Relaxed structures: P21/c Bi2O3(11-1) on R-3m YOF(0001)

1 cell of Bi2O3(11-1) on 6 of YOF(0001), with [101] along [1-210]; the film is strained by +3.8% and −1.2% in the plane and −0.9% along its normal. The learned potential PET-MAD placed the film on the substrate, for up to three pairs of terminations. DFT then relaxed up to 6 Å on each side of the interface, with the rest of the substrate held and the rest of the film rigid, and the same atoms of each slab alone.

The strained slab of P21/c Bi2O3(11-1) alone (40 Bi and 60 O atoms), relaxed in r2SCAN+rVV10:
100
Lattice="-7.5721 0 0 1.893 -9.8364 0 0 0 33.6" pbc="T T F"
O -3.757 -8.075 6.507
Bi -5.638 -9.128 6.575
Bi -4.298 -0.531 6.653
O -1.897 -5.472 6.787
O -6.522 -1.03 7.066
Bi 0.187 -5.992 7.218
O -0.304 -9.708 7.275
O -3.889 -2.503 7.264
O -5.025 -5.579 7.791
Bi -1.752 -3.122 7.764
Bi -3.179 -6.665 7.985
O 0.15 -4.303 8.383
O -2.63 -9.762 8.72
O -5.682 -8.913 8.743
O -0.51 -7.082 8.902
Bi -5.006 -3.749 8.891
O -2.858 -4.261 9.189
Bi -0.324 -9.355 9.335
O -1.432 -1.728 9.548
Bi -6.384 -0.762 9.521
O -5.585 -4.911 10.822
Bi -0.468 -5.905 10.871
Bi -4.729 -7.154 11.008
O -4.127 -2.315 11.157
O -4.334 -9.373 11.333
O 0.638 -7.626 11.434
Bi -1.903 -2.872 11.407
O -2.436 -6.695 11.651
O 0.394 -2.417 12.073
Bi -3.908 -0.044 12.254
Bi -5.278 -3.524 12.486
O -2.008 -1.146 12.671
O -4.859 -6.714 13.088
O -0.354 -5.778 13.308
Bi -7.275 -0.695 13.341
O -3.001 -4.035 13.39
O -5.061 -1.252 13.594
Bi -2.548 -6.212 13.75
Bi 0.792 -7.484 13.895
O -1.714 -8.538 14.003
O -0.238 -1.829 15.172
Bi -2.738 -2.889 15.279
Bi 0.603 -4.159 15.421
O -4.45 -9.12 15.581
Bi -2.234 -9.676 15.84
O 1.052 -6.333 15.782
O -1.586 -4.593 15.867
O -4.66 -3.662 16.084
O 0.062 -9.221 16.506
Bi -4.239 -6.848 16.687
Bi 0.069 -0.491 16.919
O -2.339 -7.95 17.104
O 0.489 -3.681 17.521
O -2.578 -2.746 17.741
Bi -0.034 -7.499 17.774
O -5.226 -1.003 17.823
O -5.392 -8.056 18.027
Bi -4.772 -3.18 18.183
Bi -1.433 -4.451 18.328
O -3.939 -5.505 18.436
O -0.57 -8.633 19.605
Bi -3.069 -9.693 19.712
Bi -1.621 -1.126 19.854
O 0.898 -6.087 20.014
O -1.173 -3.301 20.215
Bi -4.458 -6.643 20.273
O -3.811 -1.561 20.3
O -6.884 -0.63 20.517
O -2.162 -6.189 20.939
Bi -6.464 -3.816 21.12
Bi -0.262 -7.295 21.352
O -4.563 -4.917 21.537
O -1.736 -0.649 21.954
O -2.91 -9.55 22.174
Bi -2.258 -4.467 22.207
O -5.557 -7.807 22.256
O -0.041 -5.014 22.45
Bi -7.029 -0.192 22.597
Bi -3.713 -1.437 22.739
O -6.128 -2.416 22.777
Bi -5.348 -6.585 24.09
O -2.745 -5.635 24.05
Bi -1.938 -7.83 24.264
O -1.304 -3.092 24.413
Bi -6.714 -3.593 24.719
O -3.666 -0.276 24.719
O -4.17 -8.271 24.845
O 0.339 -7.403 24.877
O -4.346 -3.061 25.249
Bi -1.003 -0.693 25.632
O -6.708 -1.754 25.81
Bi -2.404 -4.219 25.85
O -1.983 -7.469 26.33
O -0.268 -4.833 26.345
Bi -4.376 -1.36 26.407
O -5.21 -6.322 26.542
O -2.282 -1.895 26.825
Bi 0.133 -6.821 26.949
Bi -4.202 -8.073 27.018
O 1.47 -9.105 27.099
